Relaxed crystal structures

GdBiV2O8 (I-4m2), relaxed in r2SCAN:
{"group": "I-4m2", "cell": {"a": 7.261, "c": 6.39}, "sites": [["Gd", "2a", 0, 0, 0], ["Bi", "2c", 0, 0.5, 0.25], ["V", "2b", 0, 0, 0.5], ["V", "2d", 0, 0.5, 0.75], ["O", "8i", 0.1798, 0, 0.6726], ["O", "8i", 0.3168, 0, 0.0811]]}

YBiSb2O8 (P2/c), relaxed in r2SCAN:
{"group": "P2/c", "cell": {"a": 11.716, "b": 4.937, "c": 5.562, "beta": 104.34}, "sites": [["Bi", "2e", 0, 0.2591, 0.25], ["Y", "2f", 0.5, 0.7578, 0.25], ["Sb", "4g", 0.255, 0.2475, -0.0016], ["O", "4g", 0.1866, 0.0238, 0.6939], ["O", "4g", 0.1008, 0.4173, 0.9638], ["O", "4g", 0.6724, 0.518, 0.702], ["O", "4g", 0.5944, 0.9134, 0.9677]]}

BiGaSb2O8 (C2/c), relaxed in r2SCAN:
{"group": "C2/c", "cell": {"a": 22.784, "b": 4.789, "c": 5.508, "beta": 108.61}, "sites": [["Bi", "4e", 0, 0.2579, 0.25], ["Ga", "4d", 0.25, 0.25, 0.5], ["Sb", "8f", 0.1351, 0.2421, 0.0306], ["O", "8f", 0.0989, 0.0485, 0.7036], ["O", "8f", 0.053, 0.4093, 0.9797], ["O", "8f", 0.1673, 0.4389, 0.3763], ["O", "8f", 0.2163, 0.0653, 0.1652]]}

CaBi3Ge3Sb5O24 (P3), relaxed in r2SCAN:
{"group": "P3", "cell": {"a": 5.171, "c": 20.142}, "sites": [["Ca", "1a", 0, 0, -0.0081], ["Bi", "1a", 0, 0, 0.2599], ["Bi", "1a", 0, 0, 0.5084], ["Bi", "1a", 0, 0, 0.7569], ["Sb", "1b", "1/3", "2/3", 0.1246], ["Sb", "1c", "2/3", "1/3", 0.1245], ["Sb", "1b", "1/3", "2/3", 0.3789], ["Ge", "1c", "2/3", "1/3", 0.3791], ["Ge", "1b", "1/3", "2/3", 0.6278], ["Sb", "1c", "2/3", "1/3", 0.6274], ["Sb", "1b", "1/3", "2/3", 0.8759], ["Ge", "1c", "2/3", "1/3", 0.8769], ["O", "3d", 0.3611, -0.0002, 0.0718], ["O", "3d", 0.0001, -0.3719, 0.1812], ["O", "3d", 0.3768, 0.0108, 0.3239], ["O", "3d", -0.0127, -0.3795, 0.4297], ["O", "3d", 0.3657, -0.0111, 0.5725], ["O", "3d", 0.0125, -0.3671, 0.6783], ["O", "3d", 0.3764, 0.0114, 0.8212], ["O", "3d", -0.0118, -0.3786, 0.9271]]}

NaScZr4Co4Bi4Te2 (P3m1), relaxed in r2SCAN:
{"group": "P3m1", "cell": {"a": 4.352, "c": 21.588}, "sites": [["Na", "1a", 0, 0, 0], ["Te", "1b", "1/3", "2/3", 0.098], ["Zr", "1c", "2/3", "1/3", 0.1731], ["Co", "1b", "1/3", "2/3", 0.2175], ["Bi", "1a", 0, 0, 0.2587], ["Zr", "1b", "1/3", "2/3", 0.3422], ["Co", "1a", 0, 0, 0.3819], ["Bi", "1c", "2/3", "1/3", 0.4254], ["Zr", "1a", 0, 0, 0.5086], ["Co", "1c", "2/3", "1/3", 0.5485], ["Bi", "1b", "1/3", "2/3", 0.5919], ["Zr", "1c", "2/3", "1/3", 0.675], ["Co", "1b", "1/3", "2/3", 0.7154], ["Bi", "1a", 0, 0, 0.7591], ["Sc", "1b", "1/3", "2/3", 0.8392], ["Te", "1c", "2/3", "1/3", 0.912]]}

NaSc5Ni4Bi4Te2 (P3m1), relaxed in r2SCAN:
{"group": "P3m1", "cell": {"a": 4.377, "c": 21.543}, "sites": [["Na", "1a", 0, 0, 0], ["Te", "1b", "1/3", "2/3", 0.092], ["Sc", "1c", "2/3", "1/3", 0.1645], ["Ni", "1b", "1/3", "2/3", 0.2122], ["Bi", "1a", 0, 0, 0.252], ["Sc", "1b", "1/3", "2/3", 0.3351], ["Ni", "1a", 0, 0, 0.3768], ["Bi", "1c", "2/3", "1/3", 0.4187], ["Sc", "1a", 0, 0, 0.5018], ["Ni", "1c", "2/3", "1/3", 0.5437], ["Bi", "1b", "1/3", "2/3", 0.5855], ["Sc", "1c", "2/3", "1/3", 0.6682], ["Ni", "1b", "1/3", "2/3", 0.7113], ["Bi", "1a", 0, 0, 0.7526], ["Sc", "1b", "1/3", "2/3", 0.8353], ["Te", "1c", "2/3", "1/3", 0.9062]]}

LiBiTe2O8 (C2/c), relaxed in r2SCAN:
{"group": "C2/c", "cell": {"a": 22.799, "b": 4.858, "c": 5.488, "beta": 108.6}, "sites": [["Bi", "4e", 0, 0.2561, 0.25], ["Li", "4d", 0.25, 0.25, 0.5], ["Te", "8f", 0.135, 0.2446, 0.0332], ["O", "8f", 0.0946, 0.041, 0.7058], ["O", "8f", 0.0515, 0.3946, 0.9675], ["O", "8f", 0.158, 0.4486, 0.3613], ["O", "8f", 0.2092, 0.0799, 0.1415]]}

Ca2Sc2Hf5Ni6Sn5Bi2Te2 (I-4m2), relaxed in r2SCAN:
{"group": "I-4m2", "cell": {"a": 4.329, "c": 55.558}, "sites": [["Hf", "2a", 0, 0, 0], ["Sn", "2b", 0, 0, 0.5], ["Sn", "4e", 0, 0, 0.0544], ["Hf", "4e", 0, 0, 0.1088], ["Bi", "4e", 0, 0, 0.1645], ["Ca", "4e", 0, 0, 0.2221], ["Te", "4e", 0, 0, 0.28], ["Sc", "4e", 0, 0, 0.3356], ["Sn", "4e", 0, 0, 0.3908], ["Hf", "4e", 0, 0, 0.4455], ["Ni", "4f", 0, 0.5, 0.0272], ["Ni", "4f", 0, 0.5, 0.9183], ["Ni", "4f", 0, 0.5, 0.1352]]}

Ca2Sc7Ni6Bi7Te2 (I-4m2), no spin, relaxed in r2SCAN:
{"group": "I-4m2", "cell": {"a": 4.393, "c": 56.169}, "sites": [["Sc", "2a", 0, 0, 0], ["Bi", "2b", 0, 0, 0.5], ["Bi", "4e", 0, 0, 0.0553], ["Sc", "4e", 0, 0, 0.1106], ["Bi", "4e", 0, 0, 0.1656], ["Ca", "4e", 0, 0, 0.2224], ["Te", "4e", 0, 0, 0.2795], ["Sc", "4e", 0, 0, 0.3339], ["Bi", "4e", 0, 0, 0.3895], ["Sc", "4e", 0, 0, 0.4447], ["Ni", "4f", 0, 0.5, 0.0276], ["Ni", "4f", 0, 0.5, 0.917], ["Ni", "4f", 0, 0.5, 0.138]]}

CaSc2Hf3Co4Bi4Te2 (P3m1), relaxed in r2SCAN:
{"group": "P3m1", "cell": {"a": 4.376, "c": 21.127}, "sites": [["Ca", "1a", 0, 0, 0], ["Te", "1b", "1/3", "2/3", 0.0868], ["Sc", "1c", "2/3", "1/3", 0.1673], ["Co", "1b", "1/3", "2/3", 0.2101], ["Bi", "1a", 0, 0, 0.2475], ["Hf", "1b", "1/3", "2/3", 0.3307], ["Co", "1a", 0, 0, 0.3744], ["Bi", "1c", "2/3", "1/3", 0.4143], ["Hf", "1a", 0, 0, 0.4978], ["Co", "1c", "2/3", "1/3", 0.5413], ["Bi", "1b", "1/3", "2/3", 0.5812], ["Hf", "1c", "2/3", "1/3", 0.6648], ["Co", "1b", "1/3", "2/3", 0.7082], ["Bi", "1a", 0, 0, 0.749], ["Sc", "1b", "1/3", "2/3", 0.8286], ["Te", "1c", "2/3", "1/3", 0.9076]]}

CaSc2Hf3Pt4Sn3Bi2Te (P-4m2), relaxed in r2SCAN:
{"group": "P-4m2", "cell": {"a": 4.478, "c": 19.116}, "sites": [["Hf", "1a", 0, 0, 0], ["Sn", "1b", 0.5, 0.5, 0], ["Sn", "2e", 0, 0, 0.1665], ["Hf", "2f", 0.5, 0.5, 0.1663], ["Sc", "2e", 0, 0, 0.3353], ["Bi", "2f", 0.5, 0.5, 0.3374], ["Te", "1d", 0, 0, 0.5], ["Ca", "1c", 0.5, 0.5, 0.5], ["Pt", "2g", 0, 0.5, 0.0831], ["Pt", "2g", 0, 0.5, 0.7548]]}

BiMgSbTeO8 (C2), relaxed in r2SCAN:
{"group": "C2", "cell": {"a": 22.841, "b": 4.826, "c": 5.534, "beta": 108.02}, "sites": [["Bi", "2a", 0, 0.257, 0], ["Bi", "2b", 0, 0.7397, 0.5], ["Mg", "4c", 0.2502, 0.2638, 0.246], ["Sb", "4c", 0.1345, 0.2495, 0.7773], ["Te", "4c", 0.1343, 0.7641, 0.2804], ["O", "4c", 0.0958, 0.0405, 0.4513], ["O", "4c", 0.0967, 0.9618, 0.9643], ["O", "4c", 0.0511, 0.4033, 0.722], ["O", "4c", 0.053, 0.5979, 0.223], ["O", "4c", 0.1619, 0.4646, 0.1151], ["O", "4c", 0.1621, 0.5633, 0.6052], ["O", "4c", 0.2125, 0.0859, 0.8992], ["O", "4c", 0.21, 0.937, 0.3945]]}

CaBi3Ge3As5O24 (P3), relaxed in r2SCAN:
{"group": "P3", "cell": {"a": 4.919, "c": 20.308}, "sites": [["Ca", "1a", 0, 0, -0.0052], ["Bi", "1a", 0, 0, 0.257], ["Bi", "1a", 0, 0, 0.5076], ["Bi", "1a", 0, 0, 0.758], ["As", "1b", "1/3", "2/3", 0.124], ["As", "1c", "2/3", "1/3", 0.124], ["As", "1b", "1/3", "2/3", 0.3769], ["Ge", "1c", "2/3", "1/3", 0.3766], ["Ge", "1b", "1/3", "2/3", 0.627], ["As", "1c", "2/3", "1/3", 0.6273], ["As", "1b", "1/3", "2/3", 0.8779], ["Ge", "1c", "2/3", "1/3", 0.8775], ["O", "3d", 0.3771, 0.0001, 0.075], ["O", "3d", -0.0001, -0.3848, 0.176], ["O", "3d", 0.3729, -0.0075, 0.3233], ["O", "3d", 0.008, -0.3731, 0.4255], ["O", "3d", 0.3813, 0.0075, 0.5737], ["O", "3d", -0.008, -0.3809, 0.6759], ["O", "3d", 0.3736, -0.0077, 0.8242], ["O", "3d", 0.0081, -0.3711, 0.9265]]}

BaBi3Ge3As5O24 (P3), relaxed in HSE06:
{"group": "P3", "cell": {"a": 4.921, "c": 21.09}, "sites": [["Ba", "1a", 0, 0, -0.0057], ["Bi", "1a", 0, 0, 0.2664], ["Bi", "1a", 0, 0, 0.5073], ["Bi", "1a", 0, 0, 0.7482], ["As", "1b", "1/3", "2/3", 0.1378], ["As", "1c", "2/3", "1/3", 0.1378], ["As", "1b", "1/3", "2/3", 0.3812], ["Ge", "1c", "2/3", "1/3", 0.3811], ["Ge", "1b", "1/3", "2/3", 0.6219], ["As", "1c", "2/3", "1/3", 0.622], ["As", "1b", "1/3", "2/3", 0.8636], ["Ge", "1c", "2/3", "1/3", 0.863], ["O", "3d", 0.388, 0, 0.0901], ["O", "3d", -0.0001, -0.3832, 0.1874], ["O", "3d", 0.3713, -0.0084, 0.33], ["O", "3d", 0.0087, -0.3732, 0.4277], ["O", "3d", 0.3803, 0.0085, 0.5708], ["O", "3d", -0.0087, -0.3821, 0.6685], ["O", "3d", 0.3691, -0.0091, 0.8121], ["O", "3d", 0.008, -0.3831, 0.9107]]}

NaBi3Ge2As6O24 (P-3), relaxed in HSE06:
{"group": "P-3", "cell": {"a": 4.888, "c": 20.388}, "sites": [["Na", "1a", 0, 0, 0], ["Bi", "1b", 0, 0, 0.5], ["Bi", "2c", 0, 0, 0.2512], ["As", "2d", "1/3", "2/3", 0.1248], ["As", "2d", "2/3", "1/3", 0.1247], ["As", "2d", "1/3", "2/3", 0.3756], ["Ge", "2d", "2/3", "1/3", 0.3757], ["O", "6g", 0.378, 0, 0.0784], ["O", "6g", -0.0001, -0.3825, 0.1784], ["O", "6g", 0.3714, -0.0084, 0.325], ["O", "6g", 0.0085, -0.3722, 0.4263]]}

Bi3ZnGe3As5O24 (P3), relaxed in HSE06:
{"group": "P3", "cell": {"a": 4.891, "c": 19.754}, "sites": [["Zn", "1a", 0, 0, -0.0087], ["Bi", "1a", 0, 0, 0.2489], ["Bi", "1a", 0, 0, 0.5068], ["Bi", "1a", 0, 0, 0.7646], ["As", "1b", "1/3", "2/3", 0.1137], ["As", "1c", "2/3", "1/3", 0.1138], ["As", "1b", "1/3", "2/3", 0.3732], ["Ge", "1c", "2/3", "1/3", 0.3731], ["Ge", "1b", "1/3", "2/3", 0.6308], ["As", "1c", "2/3", "1/3", 0.6309], ["As", "1b", "1/3", "2/3", 0.8878], ["Ge", "1c", "2/3", "1/3", 0.8883], ["O", "3d", 0.364, 0.0003, 0.0654], ["O", "3d", 0, -0.3876, 0.1673], ["O", "3d", 0.3705, -0.0084, 0.319], ["O", "3d", 0.0086, -0.3724, 0.4235], ["O", "3d", 0.3803, 0.0084, 0.5766], ["O", "3d", -0.0086, -0.3801, 0.6812], ["O", "3d", 0.376, -0.0078, 0.8336], ["O", "3d", 0.0095, -0.355, 0.9368]]}

Bi3CdGe3As5O24 (P3), relaxed in HSE06:
{"group": "P3", "cell": {"a": 4.906, "c": 20.149}, "sites": [["Cd", "1a", 0, 0, -0.0055], ["Bi", "1a", 0, 0, 0.255], ["Bi", "1a", 0, 0, 0.5076], ["Bi", "1a", 0, 0, 0.7601], ["As", "1b", "1/3", "2/3", 0.1212], ["As", "1c", "2/3", "1/3", 0.1212], ["As", "1b", "1/3", "2/3", 0.3758], ["Ge", "1c", "2/3", "1/3", 0.3757], ["Ge", "1b", "1/3", "2/3", 0.6282], ["As", "1c", "2/3", "1/3", 0.6283], ["As", "1b", "1/3", "2/3", 0.8807], ["Ge", "1c", "2/3", "1/3", 0.8806], ["O", "3d", 0.3747, 0.0001, 0.0726], ["O", "3d", 0, -0.3854, 0.1733], ["O", "3d", 0.3708, -0.0084, 0.3223], ["O", "3d", 0.0086, -0.3728, 0.4247], ["O", "3d", 0.3802, 0.0084, 0.5747], ["O", "3d", -0.0086, -0.3812, 0.6772], ["O", "3d", 0.3722, -0.0084, 0.8271], ["O", "3d", 0.0086, -0.3697, 0.9292]]}

CsBi3Ge2As6O24 (P-3), relaxed in r2SCAN:
{"group": "P-3", "cell": {"a": 4.912, "c": 22.003}, "sites": [["Cs", "1a", 0, 0, 0], ["Bi", "1b", 0, 0, 0.5], ["Bi", "2c", 0, 0, 0.2699], ["As", "2d", "1/3", "2/3", 0.1528], ["As", "2d", "2/3", "1/3", 0.1528], ["As", "2d", "1/3", "2/3", 0.385], ["Ge", "2d", "2/3", "1/3", 0.385], ["O", "6g", 0.3832, 0, 0.109], ["O", "6g", -0.0001, -0.3827, 0.2029], ["O", "6g", 0.3729, -0.0077, 0.3379], ["O", "6g", 0.0078, -0.3737, 0.4322]]}
